Relaxed structures from a DFT study of B on C's site next to P on C's site in SiC (P63mc)

They can include metastable forms and reference structures, such as a clean host or a free molecule. Learned potentials proposed many of the starting structures, and made any amorphous part.

A periodic cell (BC198PSi200, charge +1, net moment 1 μB), relaxed in r2SCAN:
400
Lattice="15.3893 0 0 -7.6947 13.3275 0 0 0 20.1545" pbc="T T T"
Si 0.001 5.329 -0.002
C 9.226 0.003 1.888
C 12.287 0.021 1.886
C 15.366 0.02 1.889
C 4.612 2.648 1.885
C 1.537 2.662 1.889
C 7.692 2.667 1.89
C 10.772 2.656 1.886
C 13.845 2.668 1.889
C -3.064 5.317 1.89
C 0.004 5.328 1.89
C 3.074 5.327 1.89
C 6.137 5.294 1.886
C 9.257 5.295 1.89
C -4.535 7.966 1.888
C -1.511 7.994 1.888
C 1.529 7.999 1.887
C 4.57 8.002 1.889
P 7.716 8.038 1.865
B -6.107 10.651 1.857
C -3.036 10.656 1.891
C 0.011 10.664 1.888
C 3.066 10.667 1.89
C 6.091 10.719 1.89
C -4.611 13.323 1.883
C -1.541 13.326 1.889
Si -0.01 1.793 2.524
Si 3.07 1.777 2.527
Si 6.156 1.77 2.523
Si 9.231 1.775 2.522
Si 12.305 1.784 2.522
Si -1.53 4.437 2.523
Si 1.535 4.439 2.522
Si 4.592 4.412 2.526
Si 7.698 4.433 2.534
Si 10.795 4.411 2.523
Si -3.019 7.092 2.524
Si 0.008 7.104 2.522
Si 3.039 7.107 2.523
Si -1.515 9.772 2.522
Si 1.535 9.776 2.522
Si 4.587 9.787 2.536
Si -3.072 12.428 2.525
Si -0.002 12.438 2.521
Si 3.065 12.445 2.522
Si 6.114 12.489 2.526
Si 5.961 7.004 2.602
Si 9.449 7 2.608
Si -4.552 9.75 2.556
Si -6.178 12.511 2.56
Si 7.632 10.055 2.655
C -0.003 1.779 4.418
C 3.077 1.775 4.418
C 6.155 1.775 4.418
C 9.233 1.778 4.417
C 12.309 1.779 4.418
C -1.535 4.44 4.418
C 1.539 4.439 4.417
C 4.614 4.436 4.419
C 7.696 4.445 4.426
C 10.777 4.438 4.42
C -3.063 7.102 4.422
C 0.005 7.105 4.418
C 3.073 7.107 4.419
C -1.531 9.771 4.42
C 1.539 9.773 4.418
C 4.612 9.775 4.429
C -3.079 12.434 4.421
C -0.001 12.438 4.417
C 3.074 12.441 4.418
C 6.146 12.448 4.424
C -6.159 12.457 4.441
C 6.13 7.094 4.455
C 9.263 7.097 4.462
C -4.596 9.761 4.455
C 7.673 9.805 4.49
Si 9.23 0.001 5.043
Si 12.301 0.007 5.049
Si 1.537 2.664 5.045
Si 4.617 2.659 5.046
Si 7.694 2.661 5.046
Si 10.772 2.662 5.046
Si 13.848 2.666 5.045
Si -3.071 5.327 5.047
Si 0.002 5.329 5.044
Si 3.074 5.328 5.046
Si -1.529 7.996 5.047
Si 1.535 7.998 5.047
Si 7.695 7.995 5.048
Si 0.002 10.663 5.045
Si 3.069 10.667 5.049
Si -1.538 13.325 5.044
Si 3.086 0.002 5.054
Si 15.38 0.009 5.058
Si 6.151 5.312 5.066
Si 9.242 5.314 5.068
Si -4.586 7.996 5.078
Si 4.596 8.002 5.068
Si -6.134 10.67 5.066
Si -3.064 10.659 5.057
Si 6.129 10.682 5.087
C 3.08 0 6.937
C 6.156 0 6.931
C 9.232 0.001 6.931
C 12.307 0.002 6.935
C 15.385 0.002 6.939
C -1.54 2.665 6.931
C 1.539 2.664 6.93
C 4.617 2.664 6.932
C 7.694 2.664 6.932
C 10.771 2.665 6.933
C -3.076 5.329 6.933
C 0.001 5.33 6.93
C 3.078 5.33 6.931
C 6.154 5.326 6.942
C 9.235 5.325 6.945
C -1.536 7.996 6.934
C 1.539 7.997 6.933
C 4.611 7.999 6.944
C 7.695 7.995 6.93
C -6.15 10.665 6.945
C -3.07 10.663 6.942
C 0.001 10.663 6.932
C 3.075 10.665 6.935
C -4.608 7.993 6.952
C 6.145 10.67 6.956
Si 1.539 0.889 7.565
Si 4.619 0.888 7.566
Si 7.694 0.887 7.564
Si 10.769 0.889 7.565
Si 13.846 0.89 7.567
Si 6.155 3.548 7.569
Si 9.233 3.548 7.57
Si -0.001 3.554 7.562
Si 3.077 3.553 7.563
Si 12.311 3.553 7.564
Si -1.537 6.219 7.564
Si 1.538 6.22 7.563
Si 4.613 6.218 7.568
Si 7.695 6.216 7.568
Si 10.777 6.215 7.573
Si -3.07 8.887 7.573
Si 0.001 8.886 7.565
Si 3.072 8.889 7.57
Si 6.153 8.886 7.57
Si 9.238 8.885 7.569
Si -4.609 11.552 7.572
Si -1.535 11.552 7.568
Si 1.536 11.553 7.565
Si 4.607 11.557 7.576
Si 7.695 11.554 7.572
C 1.539 0.889 9.457
C 4.618 0.889 9.457
C 7.694 0.889 9.457
C 10.77 0.889 9.457
C 13.848 0.889 9.458
C 0 3.554 9.455
C 3.078 3.554 9.455
C 6.156 3.552 9.459
C 9.233 3.552 9.46
C 12.311 3.553 9.456
C -1.538 6.219 9.456
C 1.539 6.22 9.456
C 4.616 6.219 9.458
C 7.695 6.219 9.458
C 10.774 6.217 9.461
C -3.075 8.886 9.462
C 0.001 8.886 9.457
C 3.076 8.887 9.46
C 6.156 8.885 9.459
C 9.234 8.884 9.458
C -4.614 11.551 9.461
C -1.536 11.552 9.459
C 1.538 11.552 9.457
C 4.612 11.553 9.464
C 7.695 11.552 9.46
Si -0.001 0.002 10.08
Si 3.079 0.001 10.08
Si 6.157 0.001 10.081
Si 9.232 0.001 10.081
Si 12.309 0.003 10.083
Si -1.54 2.666 10.08
Si 1.539 2.666 10.079
Si 4.616 2.665 10.08
Si 7.694 2.663 10.082
Si 10.772 2.665 10.081
Si -3.076 5.329 10.08
Si 0 5.331 10.079
Si 3.076 5.33 10.079
Si 6.155 5.33 10.08
Si 9.234 5.329 10.081
Si -4.615 7.996 10.08
Si -1.536 7.996 10.08
Si 1.538 7.997 10.08
Si 4.615 7.997 10.08
Si 7.695 7.996 10.08
Si -6.155 10.663 10.08
Si -3.074 10.663 10.082
Si 0.001 10.663 10.081
Si 3.074 10.664 10.083
Si 6.154 10.664 10.08
C -0.001 0.002 11.965
C 3.079 0.002 11.966
C 6.156 0.001 11.968
C 9.233 0.001 11.968
C 12.309 0.002 11.968
C -1.539 2.666 11.967
C 1.539 2.666 11.965
C 4.617 2.665 11.966
C 7.694 2.665 11.968
C 10.772 2.665 11.968
C -3.076 5.33 11.966
C 0 5.331 11.967
C 3.077 5.33 11.965
C 6.155 5.33 11.966
C 9.234 5.33 11.967
C -4.615 7.996 11.965
C -1.537 7.996 11.966
C 1.538 7.997 11.967
C 4.615 7.996 11.965
C 7.694 7.996 11.965
C -6.155 10.663 11.965
C -3.076 10.663 11.967
C 0.001 10.662 11.968
C 3.075 10.663 11.968
C 6.154 10.663 11.965
Si 0 1.779 12.594
Si 3.077 1.779 12.595
Si 6.155 1.777 12.597
Si 9.233 1.777 12.597
Si 12.311 1.778 12.597
Si -1.538 4.442 12.596
Si 1.538 4.442 12.596
Si 4.615 4.442 12.593
Si 7.694 4.441 12.594
Si 10.774 4.442 12.594
Si -3.074 7.107 12.592
Si 0.001 7.107 12.597
Si 3.076 7.107 12.593
Si 6.154 7.108 12.591
Si 9.234 7.108 12.591
Si -4.615 9.774 12.591
Si -1.537 9.773 12.595
Si 1.538 9.773 12.597
Si 4.614 9.774 12.592
Si 7.694 9.775 12.59
Si -6.156 12.442 12.591
Si -3.077 12.44 12.596
Si 0 12.439 12.598
Si 3.077 12.44 12.598
Si 6.155 12.442 12.592
C 0 1.781 14.488
C 3.077 1.78 14.488
C 6.155 1.778 14.492
C 9.233 1.778 14.492
C 12.312 1.779 14.492
C -1.537 4.442 14.491
C 1.538 4.443 14.491
C 4.614 4.441 14.487
C 7.694 4.442 14.488
C 10.776 4.442 14.487
C -3.072 7.105 14.483
C 0.001 7.107 14.491
C 3.074 7.106 14.487
C 6.153 7.107 14.485
C 9.235 7.108 14.485
C -4.615 9.774 14.483
C -1.536 9.772 14.489
C 1.538 9.773 14.492
C 4.614 9.774 14.485
C 7.693 9.775 14.483
C -6.156 12.444 14.482
C -3.078 12.44 14.489
C 0 12.439 14.492
C 3.077 12.44 14.492
C 6.155 12.444 14.484
Si 0 0.005 15.104
Si 3.078 0.004 15.106
Si 6.155 0 15.113
Si 9.232 0.001 15.114
Si 12.31 0.002 15.111
Si -1.539 2.667 15.113
Si 1.538 2.667 15.112
Si 4.615 2.665 15.111
Si 7.694 2.665 15.112
Si 10.773 2.666 15.112
Si -3.075 5.33 15.11
Si 0 5.331 15.113
Si 3.076 5.33 15.11
Si 6.151 5.328 15.101
Si 9.237 5.329 15.101
Si -4.608 7.994 15.094
Si -1.536 7.996 15.11
Si 1.538 7.996 15.112
Si 4.611 7.995 15.1
Si 7.693 7.997 15.096
Si -6.155 10.668 15.094
Si -3.075 10.661 15.105
Si 0 10.662 15.113
Si 3.076 10.663 15.111
Si 6.152 10.667 15.095
C -0.002 0.007 16.992
C 3.078 0.006 16.992
C 6.155 0 17.003
C 9.232 0.001 17.004
C 12.31 0.003 17.001
C -1.539 2.667 17.003
C 1.538 2.666 17.003
C 4.615 2.665 17.002
C 7.694 2.666 17.003
C 10.773 2.666 17.002
C -3.075 5.33 17.001
C 0.001 5.331 17.004
C 3.076 5.331 17.002
C 6.148 5.326 16.989
C 9.241 5.326 16.989
C -4.601 7.991 16.977
C -1.535 7.995 17.001
C 1.538 7.996 17.003
C 4.607 7.994 16.988
C 7.691 7.996 16.991
C -6.154 10.673 16.978
C -3.072 10.66 16.992
C 0.001 10.662 17.003
C 3.076 10.663 17.001
C 6.149 10.672 16.978
Si 1.538 0.889 17.627
Si 4.616 0.888 17.629
Si 7.693 0.888 17.633
Si 10.77 0.89 17.63
Si 13.849 0.891 17.629
Si 0 3.554 17.633
Si 3.076 3.553 17.631
Si 6.153 3.55 17.627
Si 9.234 3.551 17.628
Si 12.312 3.554 17.631
Si -1.537 6.219 17.632
Si 1.538 6.22 17.632
Si 4.614 6.22 17.623
Si 7.695 6.196 17.588
Si 10.777 6.219 17.621
Si -3.071 8.886 17.624
Si 0.001 8.886 17.631
Si 3.073 8.887 17.628
Si 6.133 8.901 17.584
Si 9.26 8.892 17.568
Si -4.606 11.557 17.609
Si -1.538 11.551 17.631
Si 1.537 11.552 17.632
Si 4.612 11.556 17.626
Si 7.687 11.558 17.606
C 9.27 8.885 19.443
C 1.537 0.887 19.527
C 4.615 0.888 19.527
C 7.692 0.891 19.531
C 10.767 0.891 19.526
C 13.847 0.891 19.528
C 0 3.553 19.531
C 3.076 3.553 19.53
C 6.153 3.553 19.528
C 9.233 3.554 19.528
C 12.311 3.553 19.528
C -1.536 6.219 19.53
C 1.539 6.22 19.53
C 4.615 6.221 19.526
C 7.694 6.192 19.485
C 10.777 6.217 19.523
C -3.071 8.885 19.525
C 0.002 8.887 19.527
C 3.075 8.887 19.528
C 6.127 8.906 19.48
C -4.598 11.558 19.492
C -1.536 11.55 19.528
C 1.538 11.553 19.529
C 4.611 11.556 19.526
C 7.68 11.561 19.491
Si 7.701 8.007 19.861
Si 12.305 0.007 20.148
Si 15.385 0.001 20.144
Si 4.612 2.66 20.147
Si 10.773 2.664 20.149
Si 6.146 5.327 20.139
Si 9.245 5.328 20.142
Si -4.601 7.992 20.141
Si 4.606 7.996 20.14
Si -6.154 10.674 20.08
Si 6.154 10.682 20.137
Si -4.619 13.321 20.14
Si 9.23 0.002 20.152
Si -1.54 2.666 20.151
Si 1.537 2.663 20.15
Si 7.693 2.666 20.152
Si -3.071 5.327 20.151
Si 3.073 5.329 20.151
Si -1.531 7.996 20.151
Si 1.536 7.997 20.15
Si -3.075 10.662 20.151
Si 0.002 10.663 20.152
Si 3.074 10.666 20.151
Si -1.541 13.326 20.152

A periodic cell (BC198PSi200), relaxed in r2SCAN:
400
Lattice="15.3893 0 0 -7.6947 13.3275 0 0 0 20.1545" pbc="T T T"
Si 0 0.001 -0.001
Si -1.538 2.667 0
Si 1.538 2.667 0
Si -3.076 5.332 0
Si 0 5.332 0
Si 3.076 5.332 0
Si -4.616 7.996 0
Si -1.539 7.996 0
Si 1.538 7.996 0
Si 4.616 7.996 0
Si 7.694 7.997 -0.001
Si -6.156 10.662 -0.001
Si 6.156 10.662 -0.001
C 0 0.001 1.888
C 3.074 0.001 1.884
C 6.153 -0.001 1.883
C 9.235 -0.001 1.883
C 12.315 0.001 1.884
C -1.538 2.666 1.889
C 1.538 2.666 1.889
C 4.614 2.667 1.884
C 7.694 2.668 1.882
C 10.775 2.667 1.884
C -3.077 5.332 1.89
C 0 5.332 1.89
C 3.076 5.332 1.89
C 6.153 5.334 1.883
C 9.236 5.334 1.883
C -4.616 7.997 1.888
C -1.539 7.996 1.89
C 1.538 7.996 1.89
C 4.616 7.997 1.888
C 7.694 7.998 1.887
C -6.156 10.662 1.888
C -3.079 10.659 1.885
C 0 10.659 1.886
C 3.078 10.659 1.885
C 6.156 10.662 1.888
Si 0 1.778 2.519
Si 3.076 1.777 2.515
Si 6.153 1.779 2.504
Si 9.236 1.779 2.504
Si 12.313 1.777 2.515
Si -1.539 4.443 2.519
Si 1.538 4.443 2.519
Si 4.616 4.444 2.515
Si 10.773 4.444 2.515
Si 7.694 4.45 2.503
Si -3.078 7.109 2.519
Si 0 7.108 2.519
Si 3.078 7.109 2.519
Si 6.155 7.11 2.515
Si 9.234 7.11 2.515
Si -4.618 9.773 2.516
Si -1.54 9.773 2.517
Si 1.539 9.773 2.517
Si 4.618 9.773 2.516
Si 7.694 9.774 2.517
Si -6.157 12.439 2.516
Si -3.085 12.436 2.504
Si 0 12.437 2.505
Si 3.084 12.436 2.504
Si 6.157 12.439 2.516
C 0 1.777 4.415
C 3.076 1.776 4.411
C 6.153 1.779 4.398
C 9.236 1.779 4.398
C 12.313 1.776 4.411
C -1.539 4.443 4.415
C 1.539 4.443 4.415
C 4.616 4.444 4.412
C 10.772 4.444 4.412
C 7.694 4.459 4.392
C -3.078 7.109 4.415
C 0 7.109 4.416
C 3.078 7.109 4.415
C 6.155 7.113 4.409
C 9.234 7.113 4.409
C -4.619 9.773 4.412
C -1.54 9.774 4.414
C 1.539 9.774 4.414
C 4.619 9.773 4.412
C 7.694 9.775 4.413
C -6.159 12.438 4.412
C -3.092 12.432 4.393
C 0 12.437 4.4
C 3.092 12.432 4.393
C 6.158 12.438 4.412
Si 0 0 5.036
Si 3.072 -0.001 5.031
Si 12.317 -0.001 5.031
Si -1.538 2.666 5.037
Si 1.538 2.666 5.037
Si 4.614 2.666 5.03
Si 7.694 2.687 4.991
Si 10.774 2.666 5.03
Si -3.078 5.332 5.037
Si 0 5.331 5.038
Si 3.077 5.332 5.037
Si 6.155 5.339 5.028
Si 9.234 5.339 5.028
Si -4.618 7.998 5.035
Si -1.539 7.997 5.038
Si 1.539 7.997 5.038
Si 4.618 7.998 5.035
Si 7.694 7.999 5.035
Si -6.157 10.662 5.036
Si -3.083 10.66 5.031
Si 0 10.662 5.033
Si 3.082 10.66 5.031
Si 6.157 10.662 5.036
Si -1.559 13.318 4.989
Si 1.559 13.318 4.989
C 0 -0.001 6.925
C -1.539 2.666 6.927
C 1.538 2.666 6.927
C 4.614 2.664 6.923
C 7.694 2.695 6.871
C 10.774 2.664 6.923
C -3.078 5.332 6.926
C 0 5.332 6.927
C 3.078 5.332 6.926
C 6.156 5.341 6.914
C 9.233 5.341 6.914
C -4.618 7.999 6.923
C -1.539 7.998 6.927
C 1.539 7.998 6.927
C 4.618 7.999 6.923
C 7.694 8 6.925
C -3.083 10.661 6.922
C 0 10.665 6.93
C 3.083 10.661 6.922
C 6.157 10.662 6.926
C 9.232 10.662 6.926
C -4.622 13.325 6.922
C -1.568 13.312 6.87
C 1.568 13.312 6.87
C 4.621 13.325 6.922
Si 7.694 0.883 7.297
Si 4.606 0.887 7.548
Si 10.782 0.887 7.548
Si 6.147 3.569 7.54
Si 9.242 3.569 7.54
Si -1.548 11.545 7.548
Si 1.547 11.545 7.548
Si 1.535 0.889 7.556
Si 13.854 0.889 7.556
Si 0 3.555 7.558
Si 3.075 3.556 7.559
Si 12.313 3.556 7.559
Si -1.539 6.22 7.559
Si 1.538 6.22 7.559
Si 4.616 6.225 7.555
Si 7.694 6.224 7.556
Si 10.773 6.225 7.555
Si -3.081 8.883 7.556
Si 0 8.884 7.559
Si 3.08 8.883 7.556
Si 6.156 8.886 7.558
Si 9.232 8.886 7.558
Si -4.622 11.549 7.557
Si 4.621 11.549 7.557
Si 7.694 11.55 7.558
P 7.694 0.9 9.445
C 6.117 3.612 9.424
C 9.272 3.612 9.424
C 4.605 6.237 9.45
C 10.784 6.237 9.45
C 1.524 0.891 9.453
C 4.565 0.887 9.453
C 10.823 0.887 9.453
C 13.865 0.891 9.453
C 0 3.557 9.452
C 3.073 3.556 9.453
C 12.316 3.556 9.453
C -1.537 6.22 9.453
C 1.537 6.22 9.453
C 7.694 6.228 9.454
C -3.083 8.874 9.451
C 0 8.884 9.454
C 3.082 8.873 9.451
C 6.156 8.886 9.454
C 9.233 8.886 9.454
C -4.625 11.547 9.455
C -1.567 11.51 9.452
C 1.567 11.51 9.452
C 4.624 11.547 9.455
C 7.694 11.551 9.455
Si 0 -0.001 10.081
Si -1.535 2.669 10.08
Si 1.534 2.669 10.08
Si 4.611 2.676 10.089
Si 10.778 2.676 10.089
Si 7.694 2.93 10.148
Si -3.076 5.334 10.08
Si 0 5.332 10.079
Si 3.075 5.334 10.08
Si 6.135 5.369 10.085
Si 9.253 5.369 10.085
Si -4.617 7.999 10.081
Si -1.54 7.993 10.079
Si 1.539 7.993 10.079
Si 4.617 7.999 10.081
Si 7.694 8.001 10.082
Si -3.103 10.63 10.083
Si 3.102 10.63 10.083
Si 0 10.654 10.086
Si 6.161 10.659 10.082
Si 9.228 10.659 10.082
Si -4.657 13.325 10.084
Si 4.657 13.325 10.084
Si -1.743 13.212 10.175
Si 1.742 13.212 10.175
C 0 -0.001 11.97
C -1.529 2.665 11.967
C 1.529 2.665 11.968
C 4.581 2.664 11.971
B 7.694 2.68 12.02
C 10.807 2.664 11.971
C -3.076 5.333 11.968
C 0 5.332 11.967
C 3.075 5.333 11.968
C 6.14 5.365 11.973
C 9.249 5.365 11.973
C -4.614 8.003 11.969
C -1.539 7.996 11.967
C 1.539 7.996 11.967
C 4.614 8.003 11.969
C 7.694 8.002 11.971
C -3.09 10.649 11.973
C 3.09 10.649 11.973
C 0 10.658 11.97
C 6.158 10.661 11.971
C 9.231 10.661 11.971
C -4.629 13.322 11.974
C -1.586 13.284 12.018
C 1.585 13.284 12.018
C 4.629 13.322 11.974
Si 0 1.778 12.6
Si 3.063 1.779 12.601
Si 6.122 1.77 12.617
Si 9.267 1.77 12.617
Si 12.326 1.779 12.601
Si -1.538 4.443 12.598
Si 1.538 4.443 12.598
Si 4.619 4.444 12.6
Si 10.77 4.444 12.6
Si 7.694 4.486 12.635
Si -3.079 7.108 12.599
Si 0 7.107 12.598
Si 3.079 7.108 12.599
Si 6.149 7.119 12.603
Si 9.24 7.119 12.603
Si -4.622 9.768 12.605
Si -1.543 9.769 12.602
Si 1.543 9.769 12.602
Si 4.622 9.768 12.605
Si 7.694 9.773 12.603
Si -6.163 12.436 12.605
Si -3.109 12.413 12.635
Si 0 12.431 12.611
Si 3.109 12.413 12.635
Si 6.163 12.436 12.605
C 0 1.776 14.496
C 3.072 1.775 14.498
C 6.136 1.766 14.522
C 9.253 1.766 14.522
C 12.317 1.775 14.498
C -1.539 4.442 14.494
C 1.539 4.442 14.494
C 4.619 4.442 14.498
C 10.77 4.442 14.498
C 7.694 4.473 14.535
C -3.078 7.108 14.495
C 0 7.108 14.493
C 3.078 7.108 14.495
C 6.153 7.114 14.499
C 9.235 7.114 14.499
C -4.619 9.772 14.499
C -1.54 9.774 14.497
C 1.54 9.774 14.497
C 4.619 9.772 14.499
C 7.694 9.774 14.497
C -6.159 12.437 14.499
C -3.091 12.429 14.517
C 0 12.44 14.502
C 3.09 12.429 14.517
C 6.159 12.437 14.499
Si 0 0 15.121
Si 3.071 0 15.126
Si 6.149 -0.001 15.128
Si 9.24 -0.001 15.128
Si 12.318 0 15.126
Si -1.538 2.666 15.119
Si 1.537 2.666 15.119
Si 4.613 2.663 15.125
Si 7.694 2.668 15.101
Si 10.776 2.663 15.125
Si 0 5.33 15.116
Si 3.08 5.329 15.117
Si 6.155 5.338 15.13
Si 9.233 5.338 15.13
Si 12.309 5.329 15.117
Si -4.617 7.996 15.121
Si -1.54 7.995 15.117
Si 1.539 7.995 15.117
Si 4.617 7.996 15.121
Si 7.694 7.997 15.12
Si -3.082 10.656 15.128
Si 0 10.663 15.12
Si 3.082 10.656 15.128
Si 6.157 10.661 15.121
Si 9.232 10.661 15.121
C 0 0.001 17.009
C 3.075 0.001 17.012
C 12.314 0.001 17.012
C -1.538 2.667 17.008
C 1.537 2.667 17.008
C 4.612 2.668 17.014
C 7.694 2.666 17.004
C 10.777 2.668 17.014
C -3.076 5.332 17.007
C 0 5.331 17.006
C 3.076 5.332 17.007
C 6.15 5.335 17.017
C 9.239 5.335 17.017
C -4.616 7.996 17.01
C -1.539 7.996 17.007
C 1.538 7.996 17.007
C 4.615 7.996 17.01
C 7.694 7.997 17.009
C -6.156 10.662 17.009
C -3.078 10.658 17.013
C 0 10.66 17.008
C 3.078 10.658 17.013
C 6.156 10.662 17.009
C -1.54 13.323 17.015
C 1.54 13.323 17.015
Si 1.537 0.89 17.638
Si 4.616 0.889 17.638
Si 7.694 0.89 17.634
Si 10.773 0.89 17.638
Si 13.852 0.89 17.638
Si 0 3.555 17.637
Si 3.076 3.556 17.638
Si 6.156 3.554 17.634
Si 9.233 3.554 17.634
Si 12.313 3.556 17.638
Si -1.539 6.219 17.636
Si 1.538 6.219 17.636
Si 4.614 6.22 17.64
Si 7.694 6.219 17.638
Si 10.775 6.22 17.64
Si -3.078 8.882 17.639
Si 0 8.883 17.636
Si 3.077 8.882 17.639
Si 6.155 8.884 17.637
Si 9.234 8.884 17.637
Si -1.539 11.548 17.639
Si 1.539 11.548 17.639
Si -4.618 11.55 17.638
Si 4.617 11.55 17.638
Si 7.694 11.551 17.638
C 1.537 0.89 19.532
C 4.615 0.889 19.532
C 7.694 0.889 19.53
C 10.774 0.889 19.532
C 13.852 0.89 19.532
C 0 3.555 19.533
C 3.075 3.556 19.533
C 6.155 3.555 19.531
C 9.234 3.555 19.531
C 12.314 3.556 19.533
C -1.538 6.22 19.532
C 1.538 6.22 19.532
C 4.613 6.221 19.534
C 7.694 6.221 19.533
C 10.776 6.221 19.534
C -3.077 8.883 19.533
C 0 8.883 19.531
C 3.077 8.883 19.533
C 6.155 8.885 19.533
C 9.234 8.885 19.533
C -1.539 11.548 19.533
C 1.539 11.548 19.533
C -4.617 11.55 19.533
C 4.617 11.55 19.533
C 7.694 11.551 19.533
Si 6.155 0 20.148
Si 9.234 0 20.148
Si 4.615 2.667 20.15
Si 7.694 2.667 20.148
Si 10.774 2.667 20.15
Si 6.154 5.332 20.15
Si 9.235 5.332 20.15
Si 3.076 0.001 20.151
Si 12.313 0.001 20.151
Si -3.078 10.66 20.151
Si 0 10.659 20.152
Si 3.078 10.66 20.151
